Relaxed structures from a DFT study of an ordered monolayer of the aminosilane C10H16F9NSi (O-H* + R-SiMe2(NMe2) → O-SiMe2R* + HNMe2, R = 1H,1H,2H,2H-perfluorohexyl) on α-cristobalite SiO2(101) with 4.9 single silanols per nm²; 2.45 molecules per nm², 2 per cell

They can include metastable forms, forms that only their symmetry keeps from distorting, and reference structures, such as a clean host or a free molecule. Many lattices were held, and may come from another functional. Learned potentials proposed many of the starting structures, and made any amorphous part.

A free molecule (10 C, 9 F, 16 H, 1 N and 1 Si atoms), relaxed in rev-vdW-DF2:
37
pbc="F F F"
C 1.476 1.205 3.412
N 0.969 0.208 2.482
C 1.914 -0.881 2.276
Si -0.735 -0.084 2.271
C -1.447 -1.321 3.498
C -1.651 1.548 2.412
C -0.962 -0.803 0.535
C -0.31 0.058 -0.552
C -0.421 -0.567 -1.927
F 0.241 -1.786 -1.963
F -1.742 -0.817 -2.245
C 0.173 0.312 -3.067
F -0.646 1.403 -3.232
F 1.404 0.77 -2.67
C 0.358 -0.394 -4.451
F 1.485 -1.163 -4.402
F -0.712 -1.201 -4.712
C 0.508 0.577 -5.667
F 1.443 1.522 -5.415
F 0.895 -0.133 -6.752
F -0.663 1.185 -5.955
H 0.76 2.029 3.529
H 2.424 1.634 3.036
H 1.682 0.783 4.419
H 2.881 -0.489 1.908
H 1.537 -1.592 1.525
H 2.122 -1.451 3.207
H -0.924 -2.289 3.44
H -1.354 -0.953 4.532
H -2.516 -1.51 3.307
H -1.661 1.931 3.444
H -1.215 2.326 1.766
H -2.702 1.408 2.108
H -0.55 -1.826 0.503
H -2.044 -0.908 0.342
H -0.778 1.055 -0.602
H 0.759 0.216 -0.338

A free molecule (10 C, 9 F, 16 H, 1 N and 1 Si atoms), relaxed in rev-vdW-DF2:
37
pbc="F F F"
C -1.994 1.086 -2.446
N -1.33 -0.207 -2.451
C -2.237 -1.303 -2.166
Si 0.403 -0.301 -2.42
C 1.141 0.611 -3.885
C 0.923 -2.104 -2.444
C 1.075 0.523 -0.845
C 0.425 -0.049 0.419
C 0.894 0.64 1.685
F 2.257 0.468 1.866
F 0.666 2.001 1.61
C 0.188 0.121 2.973
F -1.128 0.51 2.92
F 0.219 -1.252 2.962
C 0.796 0.592 4.334
F 1.933 -0.123 4.578
F 1.116 1.917 4.272
C -0.146 0.404 5.568
F 0.56 0.634 6.699
F -1.18 1.272 5.53
F -0.634 -0.858 5.611
H -1.286 1.894 -2.681
H -2.802 1.121 -3.203
H -2.455 1.317 -1.462
H -2.712 -1.207 -1.166
H -3.056 -1.34 -2.911
H -1.712 -2.267 -2.199
H 2.242 0.608 -3.835
H 0.819 1.664 -3.923
H 0.841 0.136 -4.832
H 2.023 -2.164 -2.473
H 0.587 -2.662 -1.556
H 0.538 -2.625 -3.335
H 2.172 0.403 -0.8
H 0.884 1.608 -0.904
H 0.645 -1.123 0.532
H -0.672 0.055 0.377

A free molecule (10 C, 9 F, 16 H, 1 N and 1 Si atoms), relaxed in rev-vdW-DF2:
37
pbc="F F F"
C 0.148 0.262 -4.742
N 0.672 -0.052 -3.423
C 2.021 -0.595 -3.484
Si -0.339 -0.397 -2.053
C -0.63 -2.245 -1.814
C -1.988 0.475 -2.264
C 0.536 0.28 -0.514
C -0.228 0.012 0.788
C 0.493 0.563 2.003
F 0.73 1.915 1.857
F 1.725 -0.05 2.163
C -0.297 0.368 3.331
F -1.406 1.178 3.285
F -0.73 -0.933 3.391
C 0.484 0.663 4.652
F 1.233 1.796 4.512
F 1.318 -0.385 4.911
C -0.423 0.864 5.91
F -1.08 2.042 5.853
F 0.352 0.861 7.019
F -1.328 -0.138 6.015
H 0.808 0.988 -5.254
H -0.85 0.713 -4.672
H 0.077 -0.634 -5.396
H 2.403 -0.816 -2.476
H 2.073 -1.531 -4.079
H 2.713 0.131 -3.95
H 0.318 -2.786 -1.663
H -1.276 -2.458 -0.946
H -1.12 -2.678 -2.701
H -2.604 0.339 -1.36
H -2.567 0.072 -3.108
H -1.859 1.558 -2.42
H 0.676 1.365 -0.656
H 1.545 -0.159 -0.442
H -1.228 0.476 0.77
H -0.371 -1.066 0.956

A slab (16 C, 18 F, 26 H, 32 O and 18 Si atoms), relaxed in rev-vdW-DF2 with the first 20 atoms held:
110
Lattice="7.4545 -6.3459 0 5.4021 6.3459 0 0 0 42" pbc="T T F"
H 10.807 -0.359 1
H 7.08 2.814 1
H 5.457 -2.989 1.474
H 1.73 0.184 1.474
O 9.588 -2.071 2.332
O 5.86 1.102 2.332
Si 10.316 -0.631 2.355
Si 6.589 2.542 2.355
Si 5.981 -2.879 2.843
Si 2.254 0.294 2.843
O 9.267 0.518 2.774
O 5.539 3.691 2.774
O 7.454 -3.53 2.898
O 3.727 -0.357 2.898
Si 8.959 -3.156 3.345
O 6.11 -1.333 3.29
Si 5.232 0.017 3.345
O 2.383 1.84 3.29
O 11.533 -0.595 3.414
O 7.806 2.577 3.414
O 5.016 -3.667 3.894
O 1.286 -0.504 3.898
Si 9.109 1.716 3.875
Si 5.373 4.885 3.864
O 8.954 -2.51 4.843
O 5.291 0.64 4.856
O 5.109 4.252 5.337
O 8.946 1.134 5.386
O 3.833 -1.055 6.237
O 7.57 -4.218 6.312
Si 8.325 -2.771 6.317
Si 4.632 0.362 6.317
O 7.297 -1.581 6.725
O 3.586 1.564 6.66
Si 5.699 4.426 6.843
Si 9.451 1.342 6.926
O 7.167 3.737 6.955
O 0.471 -0.348 7.211
O 10.911 0.668 7.184
O 4.196 -3.435 7.338
Si 7.077 -5.318 7.419
O 9.526 -2.741 7.421
Si 3.265 -2.098 7.354
O 5.746 0.357 7.513
Si 3.375 2.714 7.793
Si 7.121 -0.448 7.894
O 8.368 0.608 7.889
O 4.69 3.672 7.881
O 3.283 -1.346 8.791
O 7.324 -4.766 8.942
H 8.258 -4.596 9.194
O 2.985 2.068 9.255
O 7.025 -1.103 9.372
H 3.573 1.39 9.637
H 0.832 -0.7 9.914
H 10.165 -1.823 10.041
H 9.988 -0.043 9.953
H 5.981 3.918 10.021
H 8.693 2.21 10.07
H 4.816 -3.304 10.414
Si 2.95 -1.707 10.399
C 9.727 -0.942 10.532
C 6.475 4.761 10.532
C 9.155 2.985 10.704
Si 7.891 -1.127 10.819
H 7.114 -3.485 10.951
H 4.687 -0.053 11.058
H 7.059 1.168 11.255
C 3.694 -0.34 11.438
H 10.189 -0.847 11.53
H 3.055 0.559 11.474
C 7.564 -2.79 11.679
H 9.088 2.655 11.749
H 4.828 5.455 11.773
C 7.274 0.287 11.877
F 4.96 2.766 11.89
C 5.817 4.994 11.905
H 8.539 -3.219 11.974
H 6.36 0.059 12.441
H 0.999 -0.669 12.547
H 3.826 -0.661 12.486
H 5.682 -2.231 12.629
H 8.043 0.585 12.607
F 5.871 -4.918 12.725
C 5.626 3.708 12.669
C 6.656 -2.659 12.909
F 6.855 3.162 13
C 6.381 -3.976 13.607
H 7.096 -1.988 13.666
F 11.155 -1.733 13.74
F 3.229 2.062 13.889
C 4.81 3.844 13.989
F 7.545 -4.512 14.124
F 4.233 -3.196 14.268
F 9.537 0.484 14.592
F 5.287 1.555 14.555
C 4.302 2.503 14.614
C 5.353 -3.82 14.773
F 5.588 4.502 14.905
C 10.274 1.222 15.48
F 5.911 -2.994 15.714
F 11.358 0.492 15.872
C 3.842 2.605 16.105
F 10.434 -2.71 16.267
F 3.215 1.456 16.447
F 8.278 2.166 16.435
C 9.371 1.43 16.74
F 4.898 2.78 16.927
F 8.964 0.215 17.177
F 10.049 2.039 17.735

A slab (16 C, 18 F, 26 H, 32 O and 18 Si atoms), relaxed in rev-vdW-DF2 with the first 20 atoms held:
110
Lattice="9.1294 3.173 0 1.6749 9.5189 0 0 0 42" pbc="T T F"
H 7.08 2.814 1
H 3.353 5.987 1
H 7.132 6.53 1.474
H 3.405 9.703 1.474
O 2.133 4.275 2.332
O 7.535 10.621 2.332
Si 6.589 2.542 2.355
Si 2.862 5.715 2.355
O 5.539 3.691 2.774
Si 7.656 6.64 2.843
O 1.812 6.864 2.774
Si 3.929 9.813 2.843
O 9.129 5.989 2.898
O 5.402 9.162 2.898
O 2.383 1.84 3.29
Si 1.505 3.19 3.345
O 7.785 8.186 3.29
Si 6.907 9.536 3.345
O 4.078 5.75 3.414
O 9.481 12.096 3.414
Si 5.375 4.887 3.866
O 6.691 5.843 3.897
Si 1.65 8.06 3.877
O 2.961 9.02 3.897
O 1.584 3.805 4.842
O 6.905 10.191 4.85
O 5.145 4.282 5.357
O 1.436 7.484 5.386
O 5.548 8.44 6.233
Si 0.983 3.505 6.314
O 9.408 5.206 6.333
Si 6.326 9.872 6.342
O 9 7.82 6.623
O 3.617 1.504 6.859
O 7.235 3.771 6.93
Si 5.761 4.453 6.854
Si 2.002 7.576 6.916
O 3.488 6.921 7.013
O 5.928 6.018 7.27
Si 5.022 7.373 7.349
O 2.161 3.609 7.428
Si 8.744 4.166 7.39
O 2.132 9.121 7.435
O 7.537 9.847 7.432
Si 8.832 8.937 7.804
Si 3.454 2.734 7.917
O 4.78 3.691 7.902
O 10.127 9.926 7.896
O 5.181 8.068 8.792
O 8.777 4.936 8.853
H 8.551 7.188 9.17
O 8.649 8.161 9.234
O 3.21 2.251 9.449
H 3.304 5.282 9.55
H 8.575 4.414 9.65
H 1.641 5.103 10.153
H 5.4 5.398 10.229
C 2.699 4.938 10.402
H 2.707 7.51 10.353
Si 5.166 7.892 10.448
H 3.119 9.214 10.542
H 6.914 6.201 10.72
H 6.01 10.165 10.714
Si 3.021 3.161 10.855
C 5.822 6.188 10.866
C 3.356 8.2 10.915
H 0.639 2.809 11.042
H 7.299 8.993 11.054
C 6.233 9.208 11.203
H 2.945 5.567 11.268
H 5.463 3.08 11.404
C 1.466 2.547 11.725
H 1.454 1.451 11.824
H 5.651 5.915 11.92
C 4.518 3.018 11.969
F 10.033 12.243 12.068
H 6.051 9.303 12.287
F 10.163 10.048 12.333
C 3.073 8.11 12.42
H 4.537 2.081 12.542
F 8.27 7.411 12.647
H 4.513 3.852 12.691
C 1.589 8.074 12.743
H 3.509 7.2 12.871
H 3.522 8.963 12.954
C 1.229 3.2 13.102
H 1.59 4.242 13.146
F 8.262 5.237 13.093
C 8.875 6.428 13.418
H 1.747 2.643 13.901
F 8.184 10.586 14.07
F 6.8 3.26 14.268
C 10.422 11.403 14.268
F 6.2 6.218 14.461
F 1.967 9.332 14.73
C 8.924 11.558 14.68
F 6.748 8.337 14.795
C 8.519 6.735 14.898
F 1.81 7.123 14.899
C 7.01 7.055 15.182
F 9.26 7.811 15.306
F 8.885 5.655 15.662
C 8.633 11.472 16.214
F 5.645 2.229 16.411
C 6.582 6.919 16.679
F 8.886 10.24 16.702
F 5.345 7.451 16.828
F 7.698 2.856 16.895
F 6.536 5.624 17.054
F 7.44 7.584 17.484

A slab (16 C, 18 F, 26 H, 32 O and 18 Si atoms), relaxed in rev-vdW-DF2 with the first 20 atoms held:
110
Lattice="7.4545 -6.3459 0 5.4021 6.3459 0 0 0 42" pbc="T T F"
H 10.807 -0.359 1
H 7.08 2.814 1
H 5.457 -2.989 1.474
H 1.73 0.184 1.474
O 9.588 -2.071 2.332
O 5.86 1.102 2.332
Si 10.316 -0.631 2.355
Si 6.589 2.542 2.355
Si 5.981 -2.879 2.843
Si 2.254 0.294 2.843
O 9.267 0.518 2.774
O 5.539 3.691 2.774
O 7.454 -3.53 2.898
O 3.727 -0.357 2.898
Si 8.959 -3.156 3.345
O 6.11 -1.333 3.29
Si 5.232 0.017 3.345
O 2.383 1.84 3.29
O 11.533 -0.595 3.414
O 7.806 2.577 3.414
O 5.013 -3.667 3.896
O 1.286 -0.497 3.898
Si 9.109 1.712 3.876
Si 5.379 4.885 3.863
O 8.91 -2.485 4.841
O 5.267 0.682 4.827
O 5.184 4.235 5.341
O 8.963 1.092 5.379
O 3.989 -1.084 6.3
Si 4.676 0.394 6.308
O 7.681 -4.235 6.358
Si 8.382 -2.764 6.358
O 3.579 1.532 6.695
Si 5.817 4.394 6.833
O 7.311 -1.656 6.895
Si 9.549 1.258 6.897
O 7.296 3.73 6.956
O 11.021 0.589 7.099
O 0.583 -0.385 7.214
O 4.317 -3.518 7.294
Si 7.176 -5.364 7.415
O 9.653 -2.679 7.373
Si 3.404 -2.173 7.366
O 5.886 0.498 7.39
Si 3.456 2.73 7.802
Si 7.15 -0.392 7.921
O 8.515 0.506 7.908
O 4.824 3.611 7.859
O 7.466 -4.824 8.922
O 3.407 -1.552 8.885
H 4.267 -1.234 9.222
O 3.226 2.154 9.317
O 6.786 -0.831 9.451
H 2.305 1.884 9.506
H 4.571 5.269 9.498
H 6.082 2.274 9.72
H 7.837 2.127 9.991
H 9.986 1.217 10.062
H 5.28 -3.533 10.435
C 6.849 1.921 10.428
H 6.048 5.191 10.432
Si 7.014 -5.263 10.494
C 4.999 5.54 10.478
H 4.216 0.449 10.737
C 10.693 1.748 10.721
Si 6.626 0.112 10.864
H 4.199 3.652 11.205
H 8.499 -3.433 11.254
H 6.765 2.524 11.347
H 3.996 -1.99 11.426
C 4.856 0.041 11.542
C 4.211 4.713 11.504
C 8.283 -4.456 11.605
H 10.613 -1.309 11.557
H 1.779 1.329 11.635
H 8.918 -0.086 11.716
H 10.339 1.664 11.758
C 4.127 -1.17 12.148
C 7.936 -0.426 12.074
H 7.968 -1.512 12.222
H 4.871 0.848 12.3
H 3.109 -0.87 12.456
H 7.916 -4.386 12.639
F 6.086 4.336 12.929
C 4.775 4.792 12.899
F 5.934 -2.476 13.014
H 7.762 0.041 13.058
F 12.262 -0.242 13.339
F 8.617 2.815 13.28
C 4.8 -1.755 13.372
F 3.686 2.736 13.41
C 3.968 3.97 13.948
C 3.875 -2.721 14.178
F 10.231 -1.731 14.161
F 5.22 -0.765 14.236
F 10.683 1.73 14.519
F 2.942 -1.968 14.836
C 4.587 -3.657 15.206
F 5.61 2.747 15.158
C 4.676 3.731 15.32
F 8.101 1.236 15.503
F 5.304 4.874 15.723
F 5.464 -2.928 15.956
F 2.947 2.249 16.074
C 9.037 1.934 16.19
C 3.719 3.288 16.473
F 10.373 -2.041 16.857
F 9.771 1.065 16.921
F 8.42 2.789 17.031
F 4.46 2.897 17.533

A slab (8 H, 32 O and 16 Si atoms), relaxed in rev-vdW-DF2 with the first 20 atoms held:
56
Lattice="7.4545 -6.3459 0 5.4021 6.3459 0 0 0 42" pbc="T T F"
H 10.807 -0.359 1
H 7.08 2.814 1
H 5.457 -2.989 1.474
H 1.73 0.184 1.474
O 9.588 -2.071 2.332
O 5.86 1.102 2.332
Si 10.316 -0.631 2.355
Si 6.589 2.542 2.355
Si 5.981 -2.879 2.843
Si 2.254 0.294 2.843
O 9.267 0.518 2.774
O 5.539 3.691 2.774
O 7.454 -3.53 2.898
O 3.727 -0.357 2.898
Si 8.959 -3.156 3.345
O 6.11 -1.333 3.29
Si 5.232 0.017 3.345
O 2.383 1.84 3.29
O 11.533 -0.595 3.414
O 7.806 2.577 3.414
O 5.015 -3.671 3.895
O 1.288 -0.498 3.895
Si 9.105 1.714 3.88
Si 5.378 4.887 3.88
O 8.975 -2.505 4.835
O 5.246 0.668 4.835
O 8.903 1.139 5.392
O 5.177 4.313 5.392
O 7.496 -4.169 6.272
Si 8.277 -2.734 6.279
O 3.768 -0.996 6.273
Si 4.55 0.438 6.281
O 7.242 -1.517 6.59
O 3.516 1.655 6.595
Si 9.376 1.349 6.945
Si 5.649 4.522 6.945
O 10.852 0.72 7.205
O 7.123 3.892 7.207
O 4.121 -3.421 7.325
O 0.394 -0.248 7.326
Si 7 -5.21 7.439
O 9.432 -2.685 7.431
Si 3.272 -2.038 7.439
O 5.706 0.485 7.432
Si 7.017 -0.419 7.782
Si 3.288 2.756 7.783
O 8.309 0.568 7.902
O 4.58 3.743 7.902
O 7.236 -4.499 8.904
O 3.508 -1.328 8.906
H 8.159 -4.531 9.24
H 4.431 -1.359 9.24
O 6.63 -1.188 9.182
O 2.897 1.992 9.186
H 6.986 -2.087 9.328
H 3.25 1.093 9.333
